Relaxed structures from a DFT study of one N2 molecule in amorphous Al2SiO5

They can include metastable forms, forms that only their symmetry keeps from distorting, and reference structures, such as a clean host or a free molecule. Many lattices were held, and may come from another functional. Learned potentials proposed many of the starting structures, and made any amorphous part.

A cell of the film with one added N2 (28 Al, 2 N, 70 O and 14 Si atoms), relaxed in r2SCAN+rVV10:
114
Lattice="10.8393 -0.0528 -0.0692 -0.0423 11.0346 0.3796 -0.0398 0.3741 11.6081" pbc="T T T"
Al 4.52 9.624 0.367
O 4.198 0.299 0.529
Si 4.476 4.226 0.637
O 2.953 8.937 0.572
O 5.679 5.274 0.74
O 6.982 7.53 0.661
O 7.454 0.586 0.845
O 0.259 8.804 0.882
Al 9.777 9.873 0.877
O 10.234 0.478 0.972
Si 0.468 4.027 1.422
Si 1.699 8.998 1.584
O 0.249 5.559 1.695
O 10.089 3.007 1.82
O 5.453 9.479 1.869
O 6.996 2.936 2.043
O 1.755 3.276 2.003
Al 6.96 8.62 1.964
O 8.613 9.271 2.068
Si 7.242 1.388 2.17
Si 10.15 1.446 2.209
O 4.395 3.862 2.271
O 1.549 10.326 2.466
O 2.024 7.747 2.719
Al 4.498 10.918 2.693
O 3.314 1.225 3.038
O 8.686 1.23 3.043
Al 3.084 2.957 3.028
O 6.071 0.633 3.051
Al 6.031 3.882 3.089
Al 0.628 6.585 3.054
Al 1.866 0.23 3.483
O 0.201 1.089 3.603
O 6.75 5.313 3.604
O 7.248 7.903 3.626
O 10.234 7.45 3.676
Al 8.973 8.548 3.688
O 3.687 9.768 3.817
O 4.789 7.033 3.907
Al 3.37 8.002 3.936
O 1.466 5.502 4.127
Si 6.311 6.681 4.281
O 5.53 2.807 4.409
Al 9.32 0.582 4.646
O 3.005 3.509 4.784
O 9.016 9.877 4.812
Al 6.018 0.946 4.862
Si 1.89 4.708 5.412
O 7.737 1.15 5.553
O 5.461 10.279 5.583
O 2.103 10.898 5.569
Si 4.455 3.1 5.734
O 2.983 8.237 5.666
Al 3.657 9.941 5.712
O 6.735 6.568 5.874
O 4.684 1.471 6.015
O 5.041 4.551 6.172
O 0.774 4.054 6.369
O 2.73 5.683 6.44
O 10.271 11.164 6.448
Al 9.175 9.661 6.661
O 9.328 7.885 6.777
O 7.481 9.447 6.994
Al 1.074 10.718 7.006
Al 6.503 4.976 7.136
Al 2.158 7.501 7.114
Al 7.539 7.65 7.086
Al 7.604 1.698 7.316
O 3.573 3.017 7.279
O 7.154 3.359 7.334
Al 5.782 9.854 7.302
O 1.067 8.988 7.406
Al 3.676 1.069 7.48
O 3.955 10.308 7.517
O 1.897 0.92 7.692
Al 3.681 4.763 7.674
O 6.332 0.349 7.835
O 0.662 6.563 7.777
O 5.805 8.113 7.914
Al 0.723 4.807 7.962
O 7.679 6.084 8.046
Al 10.513 7.979 8.166
O 8.872 1.137 8.381
O 5.124 5.563 8.373
O 3.308 7.429 8.445
O 9.781 9.732 8.482
Si 4.824 7.156 8.8
O 2.302 4.75 8.899
O 0.28 3.157 8.951
O 4.26 1.157 9.236
Al 1.284 1.677 9.156
O 9.667 4.918 9.275
Si 5.758 0.441 9.362
Si 8.563 6.135 9.42
O 9.402 7.457 9.473
Si 9.641 10.976 9.483
O 0.269 0.454 9.755
O 6.628 1.57 10.036
Si 10.145 3.619 10.107
N 1.049 7.921 10.067
O 2.338 2.419 10.411
O 5.262 7.259 10.352
Al 2.182 4.207 10.549
O 5.444 10.107 10.522
O 7.579 5.886 10.661
O 9.078 2.728 10.784
Al 8.076 1.334 10.918
Al 3.957 1.877 10.891
N 1.506 7.33 10.888
O 8.829 10.731 10.939
O 0.47 4.213 11.296
O 4.765 3.3 11.376
Si 6.386 6.716 11.398
O 3.047 5.157 11.683

A cell of the film with one added N2 (28 Al, 2 N, 70 O and 14 Si atoms), relaxed in r2SCAN+rVV10:
114
Lattice="10.8393 -0.0528 -0.0692 -0.0423 11.0346 0.3796 -0.0398 0.3741 11.6081" pbc="T T T"
O 2.942 8.929 0.391
Al 4.521 9.575 0.49
O 4.184 0.284 0.573
O 5.676 5.073 0.584
Si 4.315 4.254 0.67
O 0.25 8.749 0.712
Al 9.725 9.744 0.745
O 7.467 0.676 0.787
O 10.151 0.337 0.882
O 6.469 7.478 0.974
Si 0.612 3.88 1.28
Si 1.689 9.025 1.396
O 10.195 2.89 1.647
O 1.884 3.004 1.709
O 0.463 5.341 1.834
O 8.545 9.16 1.954
O 5.372 9.531 2.048
Si 10.202 1.341 2.088
Si 7.285 1.419 2.149
O 7.004 2.966 2.136
Al 6.849 8.65 2.1
O 1.556 10.4 2.226
O 4.373 3.767 2.269
O 1.98 7.827 2.546
Al 4.453 10.907 2.784
O 6.119 0.641 3.013
O 8.748 1.225 2.968
Al 3.002 2.87 3.021
Al 0.696 6.623 2.952
O 3.357 1.158 3.119
Al 5.957 3.83 3.17
O 0.246 0.987 3.493
O 10.175 7.325 3.52
O 6.589 5.324 3.623
Al 8.986 8.489 3.599
O 7.237 7.913 3.706
O 3.429 9.708 3.81
Al 1.885 11.078 3.784
Al 3.105 7.786 4.03
O 4.731 7.142 4.062
O 1.843 6.154 4.248
Si 6.245 6.707 4.323
Al 9.48 0.569 4.535
O 2.624 3.644 4.506
O 5.622 2.709 4.563
O 9.184 9.852 4.663
Al 6.161 0.848 4.802
Si 1.901 4.868 5.254
O 7.866 1.031 5.453
O 5.331 10.309 5.451
O 2.034 10.868 5.549
Al 3.564 9.916 5.657
O 2.898 8.238 5.776
O 6.809 6.562 5.892
O 0.614 4.377 6.113
O 5.116 4.687 6.124
Si 5.399 3.07 6.201
O 10.302 11.154 6.413
O 5.561 1.388 6.494
Al 9.144 9.669 6.506
O 2.682 5.552 6.56
O 7.406 9.38 6.584
O 9.366 7.883 6.712
O 6.899 3.333 7.039
Al 7.589 7.688 7.042
Al 1.103 10.838 7.046
Al 7.414 1.47 7.206
Al 6.541 5.209 7.159
Al 5.768 9.801 7.183
O 4.039 2.917 7.261
Al 2.145 7.695 7.295
O 3.97 10.354 7.426
O 2.063 1.123 7.528
Al 3.865 1.063 7.523
Al 3.828 4.696 7.573
O 1.052 9.139 7.609
Al 1.073 4.935 7.742
O 0.755 6.669 7.887
O 5.849 8.142 7.919
O 7.738 6.217 8.146
Al 10.482 8.044 8.121
O 8.807 1.217 8.201
O 5.143 5.665 8.319
O 9.455 9.695 8.343
O 6.483 10.908 8.409
O 3.327 7.572 8.536
O 0.307 3.376 8.728
Si 4.829 7.226 8.818
Al 1.208 1.796 8.909
O 2.533 4.61 8.854
O 0.262 0.413 9.219
O 4.377 0.975 9.288
Si 9.533 11.006 9.261
O 9.403 4.91 9.547
Si 8.629 6.311 9.557
O 9.662 7.492 9.557
N 6.716 4.039 9.763
Si 5.838 11.25 9.856
O 6.775 1.422 9.956
Si 10.255 3.672 10.008
O 2.215 2.278 10.266
O 5.193 7.268 10.373
Al 2.43 4.111 10.548
O 9.425 2.499 10.605
N 7 3.736 10.792
O 7.657 6.395 10.818
O 5.575 9.985 10.768
O 8.891 10.718 10.796
Al 8.223 1.309 10.898
Al 3.776 1.707 10.857
O 4.231 3.355 11.232
O 0.602 4.23 11.171
Si 6.245 6.768 11.481
O 2.949 5.341 11.733

A cell of the film with one added N2 (28 Al, 2 N, 70 O and 14 Si atoms), relaxed in r2SCAN+rVV10:
114
Lattice="10.8393 -0.0528 -0.0692 -0.0423 11.0346 0.3796 -0.0398 0.3741 11.6081" pbc="T T T"
O 2.973 4.955 0.23
O 2.856 8.957 0.442
Al 4.44 9.592 0.523
O 4.166 0.284 0.669
O 7.363 0.7 0.836
Si 4.311 4.255 0.773
O 5.667 5.09 0.753
O 0.164 8.815 0.786
Al 9.65 9.837 0.819
O 10.136 0.43 0.908
O 6.89 7.392 0.884
Si 0.549 3.899 1.423
Si 1.614 9.05 1.468
O 10.134 2.92 1.818
O 1.828 3.042 1.861
O 0.391 5.373 1.94
O 5.324 9.414 2.047
Al 6.852 8.595 2.067
O 8.498 9.276 2.062
Si 10.155 1.349 2.181
Si 7.228 1.386 2.232
O 6.966 2.939 2.254
O 1.524 10.419 2.311
O 4.333 3.763 2.372
O 1.909 7.847 2.62
Al 4.428 10.86 2.853
O 8.691 1.162 3.029
O 6.072 0.588 3.101
Al 0.616 6.662 3.06
O 3.329 1.17 3.209
Al 2.965 2.894 3.159
Al 5.914 3.825 3.266
O 0.206 0.978 3.573
O 10.095 7.388 3.603
O 6.542 5.326 3.704
O 7.174 7.92 3.725
Al 8.914 8.568 3.689
O 3.411 9.707 3.89
Al 1.853 11.102 3.867
O 4.663 7.128 4.1
Al 3.047 7.8 4.113
O 1.747 6.198 4.374
Si 6.186 6.726 4.37
O 2.601 3.718 4.637
Al 9.435 0.642 4.66
O 5.578 2.701 4.658
O 9.122 9.901 4.788
Al 6.092 0.828 4.902
N 9.447 2.98 4.932
N 9.078 4.024 5.022
Si 1.915 4.952 5.424
O 7.775 1.012 5.587
O 5.306 10.274 5.565
O 2.022 10.888 5.636
Al 3.539 9.909 5.754
O 6.731 6.596 5.946
O 2.858 8.256 5.862
O 5.043 4.679 6.196
Si 5.297 3.061 6.295
O 0.682 4.411 6.34
O 10.276 11.179 6.52
O 5.431 1.383 6.576
O 2.743 5.724 6.643
Al 9.108 9.698 6.618
O 7.377 9.384 6.729
O 9.341 7.909 6.821
Al 7.565 7.675 7.115
Al 1.072 10.799 7.116
O 6.798 3.317 7.16
Al 6.462 5.204 7.187
Al 7.344 1.485 7.33
Al 5.734 9.786 7.31
O 3.929 2.934 7.354
Al 2.147 7.62 7.389
O 3.936 10.331 7.537
Al 3.795 1.048 7.607
O 1.994 1.048 7.679
Al 3.741 4.719 7.689
O 1.035 9.112 7.702
Al 0.864 4.921 8.014
O 5.843 8.109 8.034
O 7.722 6.124 8.127
O 0.71 6.682 8.057
Al 10.44 8.067 8.248
O 8.758 1.27 8.327
O 5.128 5.603 8.45
O 9.467 9.753 8.458
O 6.443 10.96 8.51
O 3.331 7.545 8.662
O 0.273 3.248 8.898
Si 4.835 7.185 8.943
O 2.429 4.634 8.966
Al 1.207 1.724 9.093
O 4.29 0.976 9.376
O 9.66 4.986 9.375
Si 9.475 11.052 9.395
O 0.172 0.447 9.508
Si 8.596 6.202 9.535
Si 5.819 0.295 9.563
O 9.441 7.525 9.613
O 6.619 1.603 10.006
Si 10.202 3.677 10.119
O 2.217 2.291 10.418
O 5.277 7.237 10.484
Al 2.385 4.117 10.665
O 7.594 5.915 10.749
O 9.126 2.763 10.765
O 5.554 10.049 10.849
Al 8.068 1.426 10.941
O 8.743 10.809 10.894
Al 3.797 1.744 10.967
O 4.277 3.378 11.318
O 0.538 4.208 11.306
Si 6.361 6.633 11.524

A cell of the film with one added N2 (28 Al, 2 N, 70 O and 14 Si atoms), relaxed in r2SCAN+rVV10:
114
Lattice="10.927 -0.2138 -0.2099 -0.2138 11.1289 -0.0588 -0.2099 -0.0588 11.3736" pbc="T T T"
O 3.058 0.201 0.128
O 1.245 4.715 0.077
O 9.605 4.734 0.059
Al 5.696 8.27 0.084
Al 8.438 3.441 0.237
O 3.817 4.404 0.173
O 10.607 2.086 0.436
O 6.939 4.336 0.444
O 2.646 6.79 0.597
Si 3.176 9.854 0.656
Al 1.205 1.165 0.825
Si 2.537 5.176 0.826
Si 1.264 7.636 0.845
O 1.686 9.171 0.817
Al 5.335 3.751 0.918
Al 6.774 1.082 1.18
Al 6.62 6.047 1.174
Al 9.882 6.032 1.262
O 8.288 6.757 1.302
O 8.241 2.053 1.389
O 2.179 2.216 1.775
O 5.576 2.272 1.819
O 6.096 7.788 1.768
O 8.632 9.527 1.824
O 0.054 0.284 2.028
Al 9.899 1.617 1.97
O 6.198 10.87 2.138
O 0.668 6.941 2.225
O 3.73 9.865 2.183
O 5.452 5.08 2.267
Al 7.754 8.127 2.323
O 2.501 4.869 2.427
O 9.61 5.068 2.695
Si 9.768 10.245 2.653
O 10.796 2.751 3.024
Si 4.954 10.419 3.042
Al 1.719 3.262 3.068
O 9.239 0.524 3.395
Al 5.567 2.227 3.592
Al 1.824 6.268 3.626
Si 10.386 4.198 3.739
O 10.356 9.254 3.699
O 4.597 0.706 3.815
Al 4.96 5.34 3.98
O 7.971 7.649 3.969
O 7.156 1.972 4.161
O 5.356 9.4 4.246
O 0.993 4.843 4.274
O 2.401 2.368 4.436
O 3.526 6.36 4.379
O 1.961 10.371 4.402
O 4.773 3.537 4.494
Al 2.947 0.684 4.607
Si 8.253 0.941 4.676
O 1.515 7.63 4.784
Al 0.778 9.244 4.909
O 6.126 6.073 5.003
O 9.552 4.006 5.072
O 7.412 10.715 5.18
Si 7.41 6.985 5.301
Si 6.191 9.766 5.62
Al 3.566 2.843 5.675
O 9.175 1.576 5.827
Al 2.991 7.495 5.772
O 6.942 8.405 6.225
O 3.566 1.13 6.26
Si 9.767 3.005 6.313
O 8.389 6.263 6.336
O 0.298 9.379 6.572
O 5.21 10.346 6.698
O 2.865 9.034 6.83
O 0.383 3.049 6.936
O 3.202 3.952 6.851
O 3.092 6.561 7.203
Al 3.671 10.842 7.335
O 8.8 3.669 7.449
N 9.418 10.649 7.461
Si 1.41 9.263 7.701
Si 3.215 5.168 7.872
Al 8.677 5.688 7.943
Al 7.245 8.379 8.098
N 9.91 0.364 8.188
O 1.975 10.711 8.271
O 6.324 2.073 8.403
O 5.916 7.383 8.448
Al 1.193 3.175 8.451
O 8.745 7.527 8.627
O 7.196 10.044 8.625
Al 7.605 3.217 8.661
O 4.485 4.88 8.917
O 7.285 4.963 8.895
O 10.239 5.552 8.888
O 0.863 8.342 8.91
O 2.082 4.679 8.961
O 4.332 0.41 9.058
O 2.526 2.284 9.251
Al 5.876 5.954 9.335
Al 10.379 7.299 9.302
Si 5.499 1.39 9.6
O -0.143 3.067 9.55
Al 2.388 0.573 9.801
Al 3.521 3.62 9.902
O 8.398 2.563 10.067
Al 9.997 1.394 10.172
Al 10.608 4.371 10.189
Si 7.374 10.397 10.18
O 0.714 0.719 10.472
O 4.888 2.6 10.537
O 8.964 -0.029 10.587
O 6.423 0.552 10.753
O 5.641 6.486 10.99
O 6.861 9.146 11.008
O 3.994 9.005 11.111
O -0.29 7.315 11.31

A cell of the film with one added N2 (28 Al, 2 N, 70 O and 14 Si atoms), relaxed in r2SCAN+rVV10:
114
Lattice="10.927 -0.2138 -0.2099 -0.2138 11.1289 -0.0588 -0.2099 -0.0588 11.3736" pbc="T T T"
O 1.286 4.697 0.01
O 3.001 0.173 0.114
Al 5.735 8.309 0.061
O 3.832 4.424 0.183
O 9.645 4.72 0.178
Al 8.44 3.45 0.314
O 10.653 2.083 0.473
O 6.951 4.353 0.486
O 2.623 6.795 0.647
Si 3.163 9.841 0.667
Al 1.237 1.111 0.803
Si 2.532 5.177 0.817
Si 1.221 7.632 0.835
Al 5.344 3.747 0.929
O 1.681 9.158 0.861
Al 6.8 1.055 1.181
Al 6.603 6.072 1.198
O 8.277 2.013 1.419
Al 9.836 5.981 1.419
O 8.284 6.766 1.361
O 2.215 2.149 1.77
O 5.635 2.275 1.839
O 6.102 7.833 1.758
O 8.559 9.582 1.854
O 0.039 0.246 1.989
Al 9.94 1.59 1.999
O 6.184 10.857 2.138
O 0.589 6.894 2.195
O 3.713 9.885 2.19
O 5.426 5.093 2.26
O 2.447 4.842 2.413
Al 7.741 8.147 2.367
Si 9.773 10.217 2.644
O 9.499 5.002 2.815
Al 1.742 3.226 3.02
Si 4.942 10.417 3.048
O -0.077 2.961 3.222
O 9.339 0.505 3.479
Al 5.649 2.201 3.616
Al 1.805 6.272 3.608
O 10.382 9.126 3.578
O 4.624 0.713 3.828
Si 10.375 4.138 3.793
Al 4.928 5.309 3.967
O 7.952 7.629 4.004
O 7.224 1.914 4.216
O 0.935 4.908 4.301
O 5.302 9.381 4.257
O 1.87 10.512 4.287
O 2.441 2.437 4.428
O 3.49 6.3 4.364
O 4.84 3.517 4.491
Al 2.958 0.746 4.583
O 1.621 7.744 4.663
Si 8.303 0.866 4.751
Al 0.795 9.314 4.838
O 6.04 6.103 4.984
O 9.546 3.788 5.095
O 7.42 10.614 5.125
Si 7.341 6.96 5.314
Si 6.166 9.743 5.617
Al 3.613 2.871 5.67
Al 3.038 7.525 5.724
O 9.148 1.409 6.014
O 3.575 1.159 6.247
N -0.174 6.732 6.241
O 6.885 8.373 6.232
Si 9.763 2.866 6.396
O 8.232 6.159 6.363
O 0.268 9.542 6.484
O 2.826 9.085 6.75
O 5.207 10.365 6.693
O 3.264 4.011 6.814
N 0.419 5.955 6.775
O 0.392 2.931 6.977
O 3.195 6.618 7.178
Al 3.67 10.873 7.324
O 8.811 3.623 7.491
Si 1.365 9.342 7.618
Si 3.244 5.213 7.848
Al 8.633 5.684 7.976
Al 7.248 8.394 8.082
O 1.985 10.741 8.244
O 6.328 2.088 8.428
Al 1.192 3.192 8.477
O 5.921 7.424 8.504
O 7.255 10.079 8.531
O 8.748 7.531 8.564
Al 7.61 3.218 8.705
O 0.822 8.364 8.781
O 2.097 4.704 8.918
O 4.489 4.911 8.928
O 7.27 4.958 8.932
O 10.169 5.553 8.953
O 4.328 0.43 9.064
O 2.534 2.313 9.27
Al 10.376 7.324 9.264
Al 5.875 5.975 9.356
Si 5.496 1.406 9.617
O -0.166 3.085 9.558
Al 2.382 0.589 9.779
Al 3.526 3.656 9.902
O 8.409 2.61 10.131
Si 7.41 10.427 10.086
Al 10.013 1.448 10.228
Al 10.573 4.384 10.23
O 9.006 0.008 10.444
O 0.7 0.747 10.424
O 4.888 2.615 10.559
O 6.451 0.564 10.739
O 6.896 9.178 10.928
O 5.654 6.507 11.009
O 4.007 9.02 11.125
O -0.264 7.373 11.234

A cell of the film with one added N2 (28 Al, 2 N, 70 O and 14 Si atoms), relaxed in r2SCAN+rVV10:
114
Lattice="10.927 -0.2138 -0.2099 -0.2138 11.1289 -0.0588 -0.2099 -0.0588 11.3736" pbc="T T T"
O 1.282 4.714 -0.043
O 4.308 9.176 0.008
O 2.893 0.111 0.079
O 9.616 4.734 0.074
O 3.787 4.381 0.218
Al 5.779 8.318 0.154
Al 8.436 3.438 0.296
O 10.633 2.094 0.46
O 6.935 4.338 0.474
Al 1.185 1.054 0.742
O 2.619 6.752 0.805
Si 1.196 7.585 0.829
Si 3.115 9.866 0.776
Al 5.328 3.724 0.921
Si 2.486 5.131 0.859
O 1.668 9.105 0.919
Al 6.785 1.029 1.167
Al 6.593 6.047 1.204
O 8.264 1.991 1.406
Al 9.785 5.883 1.417
O 8.284 6.74 1.356
O 2.219 2.034 1.714
O 5.629 2.258 1.835
O 6.121 7.785 1.816
O 8.467 9.605 1.833
O -0.021 0.235 1.928
Al 9.931 1.599 1.998
O 0.482 6.836 2.147
O 6.126 10.835 2.112
O 5.396 5.074 2.25
O 3.59 9.997 2.313
O 2.293 4.743 2.445
Al 7.767 8.119 2.377
Si 9.722 10.206 2.585
O 9.406 4.796 2.708
Al 1.75 3.078 2.961
Si 4.919 10.432 3.075
O -0.033 2.933 3.251
O 10.358 9.052 3.42
O 9.34 0.48 3.483
Al 5.669 2.209 3.614
Al 1.694 6.242 3.604
Si 10.32 4.106 3.803
O 4.647 0.729 3.878
Al 4.902 5.322 3.958
O 7.998 7.602 3.998
O 7.239 1.896 4.206
O 1.748 10.572 4.233
O 3.425 6.297 4.29
O 5.279 9.361 4.252
O 2.463 2.424 4.411
O 0.733 5.067 4.443
O 4.849 3.521 4.48
Al 2.946 0.717 4.575
O 1.507 7.727 4.625
Al 0.722 9.315 4.74
Si 8.296 0.835 4.757
O 9.435 3.682 5.045
O 6.043 6.103 4.962
O 7.369 10.603 5.127
Si 7.367 6.935 5.295
Si 6.138 9.699 5.62
Al 3.648 2.828 5.655
Al 2.922 7.497 5.66
O 9.133 1.347 6.041
O 3.562 1.113 6.234
O 6.901 8.343 6.213
O 8.33 6.141 6.286
Si 9.718 2.831 6.377
O 0.136 9.626 6.351
O 2.694 9.069 6.637
O 5.152 10.261 6.71
O 0.357 2.955 6.944
O 3.37 3.902 6.871
O 3.097 6.499 7.037
Al 3.628 10.835 7.314
O 8.762 3.587 7.468
Si 1.232 9.398 7.475
Si 3.232 5.161 7.821
Al 8.628 5.636 7.911
Al 7.221 8.357 8.069
O 1.917 10.747 8.162
O 6.277 2.054 8.418
O 5.906 7.347 8.425
Al 1.15 3.156 8.456
O 7.225 10.045 8.514
O 8.692 7.473 8.556
O 0.671 8.418 8.609
Al 7.565 3.186 8.69
O 10.207 5.535 8.811
O 2.048 4.668 8.854
O 7.254 4.932 8.902
O 4.439 4.929 8.967
O 4.266 0.404 9.061
N 3.517 8.401 9.107
Al 10.349 7.303 9.167
O 2.484 2.292 9.283
Al 5.873 5.953 9.364
O -0.211 3.089 9.536
N 3.042 7.47 9.488
Si 5.443 1.379 9.611
Al 2.322 0.555 9.737
Al 3.472 3.643 9.911
O 8.358 2.576 10.118
Si 7.386 10.409 10.066
Al 9.96 1.46 10.211
Al 10.581 4.427 10.153
O 8.969 0.007 10.429
O 0.631 0.734 10.365
O 4.848 2.598 10.552
O 6.408 0.532 10.724
O 6.908 9.145 10.906
O 5.663 6.531 11.012
O -0.17 7.347 11.1

A cell of the film with one added N2 (28 Al, 2 N, 70 O and 14 Si atoms), relaxed in r2SCAN+rVV10:
114
Lattice="11.0109 -0.311 -0.2286 -0.3067 11.0118 0.2055 -0.2306 0.2105 10.8225" pbc="T T T"
Si 9.362 2.619 0.063
O 7.938 6.254 0.08
O 1.299 3.631 0.316
O 9.739 4.286 0.324
O 7.802 2.237 0.369
O 1.607 0.851 0.62
Al 2.629 6.56 0.553
O 0.93 9.409 0.73
Al 0.031 7.911 0.759
O 10.35 1.839 1
O 5.495 1.023 1.132
Al 4.101 9.538 1.143
O 3.623 7.857 1.194
Al 0.363 4.801 1.329
O 0.99 6.438 1.291
O 3.431 5.23 1.428
O 7.697 -0.174 1.472
Si 7.131 1.364 1.561
O 6.119 6.615 1.649
Al 1.092 2.269 1.651
O 9.75 7.545 1.71
Al 8.016 6.793 1.868
Si 1.29 10.517 1.924
O 3.01 2.566 2.102
O 3.02 10.61 2.093
Al 4.106 1.193 2.273
O 5.42 9.115 2.272
Si 3.697 4.05 2.498
Al 4.784 7.379 2.492
O 5.246 3.724 2.68
O 0.731 3.866 2.738
Si 6.892 9.717 2.727
O 7.866 8.427 2.801
O 1.059 0.807 2.873
O 7.261 2.039 2.977
O 8.278 5.603 3.122
Al 9.704 8.646 3.144
O 0.887 9.359 3.146
O 9.569 10.305 3.623
Si 10.858 0.474 3.84
O 4.904 1.15 3.801
O 10.255 1.935 3.946
O 3.873 7.163 3.912
Al 6.094 2.894 3.976
O 3.095 4.406 3.998
O 6.603 10.365 4.147
Al 0.211 3.649 4.415
Si 8.511 4.959 4.545
O 10.333 7.798 4.555
Al 1.089 8.406 4.568
Si 5.631 -0.02 4.72
O 10.162 4.683 4.69
Al 2.936 6.007 4.737
N 6.353 7.356 4.715
O 1.331 6.673 4.832
O 7.396 3.877 4.993
O 4.257 9.851 5.258
O 5.07 3.269 5.417
O 0.597 0.58 5.539
Al 10.651 6.311 5.524
N 6.396 8.152 5.492
O 1.434 3.386 5.689
Al 3.331 3.552 5.816
O 8.656 6.056 5.828
O 6.276 0.814 5.897
O 1.689 9.194 6.06
O 3.462 5.398 6.314
Al 3.417 9.091 6.54
Al 6.251 3.745 6.648
O 3.07 1.997 6.803
O 10.188 2.203 6.816
Al 0.949 2.085 6.896
O 6.33 5.611 6.876
Al 0.483 10.262 6.909
Si 7.829 6.196 7.26
O 0.139 7.154 7.284
O 7.412 2.613 7.438
Al 4.639 6.042 7.52
O 10.008 9.659 7.499
Al 6.666 0.686 7.553
O 4.219 7.836 7.568
O 7.699 7.68 7.733
O 1.596 0.398 7.825
Si 8.967 2.168 7.824
O 4.86 3.991 7.842
Si 3.441 0.854 7.92
O 3.458 10.233 7.897
O 8.484 0.549 7.992
O 6.119 9.983 8.214
O 5.144 1.225 8.37
O 8.437 5.254 8.4
O 1.114 2.636 8.744
Si 9.331 10.393 8.767
Al 0.555 6.863 8.9
Al 7.154 8.759 8.924
Al 4.644 9.284 8.955
O 0.269 5.147 9.08
O 9.296 2.743 9.291
O 2.828 4.496 9.324
O 10.624 0.267 9.391
Si 4.408 4.161 9.382
O 3.066 1.167 9.521
Si 1.294 4.031 9.521
O 5.026 5.705 9.547
Al 1.261 1.026 9.641
O 8.482 9.44 9.733
O 10.249 7.06 9.841
O 2.023 7.256 9.76
Al 9.029 5.781 9.935
O 5.768 8.163 9.868
Al 4.746 1.277 10.148
O 4.855 3.047 10.382
O 4.37 10.346 10.433
Al 5.956 6.655 10.71

A cell of the film with one added N2 (28 Al, 2 N, 70 O and 14 Si atoms), relaxed in r2SCAN+rVV10:
114
Lattice="11.0109 -0.311 -0.2286 -0.3067 11.0118 0.2055 -0.2306 0.2105 10.8225" pbc="T T T"
Si 9.353 2.615 0.049
O 7.934 6.255 0.078
O 1.296 3.639 0.306
O 9.726 4.284 0.302
O 7.793 2.246 0.359
O 1.611 0.861 0.615
Al 2.596 6.57 0.582
Al -0.001 7.919 0.748
O 0.902 9.418 0.731
O 10.344 1.848 0.993
O 5.487 1.022 1.136
Al 4.059 9.527 1.141
Al 0.343 4.798 1.316
O 0.949 6.442 1.292
O 3.555 7.857 1.284
O 7.704 -0.17 1.416
O 3.407 5.242 1.437
Si 7.126 1.365 1.549
Al 1.086 2.278 1.644
O 6.115 6.59 1.646
O 9.721 7.563 1.706
Al 7.998 6.797 1.871
Si 1.276 10.527 1.921
O 2.999 2.58 2.096
O 3.006 10.619 2.095
O 5.419 9.098 2.203
Al 4.09 1.205 2.266
Si 3.686 4.061 2.501
Al 4.804 7.376 2.496
O 5.238 3.746 2.666
O 0.719 3.871 2.73
Si 6.866 9.727 2.667
O 7.827 8.429 2.817
O 1.043 0.817 2.867
O 7.247 2.052 2.962
Al 9.68 8.643 3.148
O 0.89 9.376 3.145
O 8.259 5.653 3.166
O 9.555 10.306 3.609
Si 10.844 0.474 3.838
O 4.835 1.188 3.82
O 10.247 1.938 3.947
Al 6.098 2.931 3.957
O 3.092 4.414 4.005
O 4.135 7.079 4.021
O 6.51 10.465 4.017
Al 0.21 3.65 4.409
O 10.347 7.791 4.548
Si 8.52 4.991 4.575
Al 1.093 8.443 4.572
Si 5.575 -0.005 4.689
O 10.181 4.71 4.686
Al 3.016 6.023 4.752
O 1.413 6.723 4.804
O 7.42 3.884 4.997
O 4.257 9.814 5.222
O 5.085 3.281 5.406
O 0.569 0.562 5.542
Al 10.701 6.314 5.518
N 7.133 8.377 5.527
O 1.434 3.374 5.678
Al 3.336 3.549 5.804
N 7.841 9.184 5.819
O 6.246 0.751 5.903
O 8.677 6.068 5.873
O 1.699 9.213 6.066
O 3.461 5.38 6.341
Al 3.432 9.09 6.531
Al 6.264 3.737 6.641
O 3.094 2 6.792
O 10.19 2.202 6.805
O 6.33 5.625 6.835
Al 0.947 2.089 6.895
Al 0.492 10.263 6.928
Si 7.822 6.157 7.297
O 0.196 7.156 7.272
O 7.414 2.573 7.413
Al 4.659 6.053 7.507
Al 6.674 0.66 7.552
O 4.233 7.844 7.573
O 10.062 9.606 7.576
O 1.606 0.416 7.818
Si 8.97 2.147 7.812
O 4.9 3.974 7.843
Si 3.459 0.864 7.912
O 3.476 10.242 7.88
O 8.502 0.519 7.972
O 7.687 7.561 7.972
O 6.141 9.962 8.26
O 5.161 1.213 8.38
O 8.432 5.156 8.392
O 1.119 2.652 8.73
Si 9.348 10.387 8.795
Al 0.566 6.875 8.903
Al 7.15 8.757 9.045
Al 4.635 9.283 8.963
O 0.284 5.16 9.071
O 9.292 2.715 9.281
O 2.844 4.497 9.314
O 10.633 0.296 9.389
Si 4.423 4.158 9.37
O 3.072 1.192 9.508
Si 1.306 4.043 9.512
O 5.038 5.707 9.524
Al 1.27 1.048 9.634
O 10.234 7.055 9.826
O 2.021 7.278 9.785
O 8.499 9.466 9.794
Al 9.009 5.776 9.908
O 5.726 8.181 9.943
Al 4.743 1.28 10.152
O 4.858 3.052 10.386
O 4.318 10.344 10.432
Al 5.949 6.638 10.71
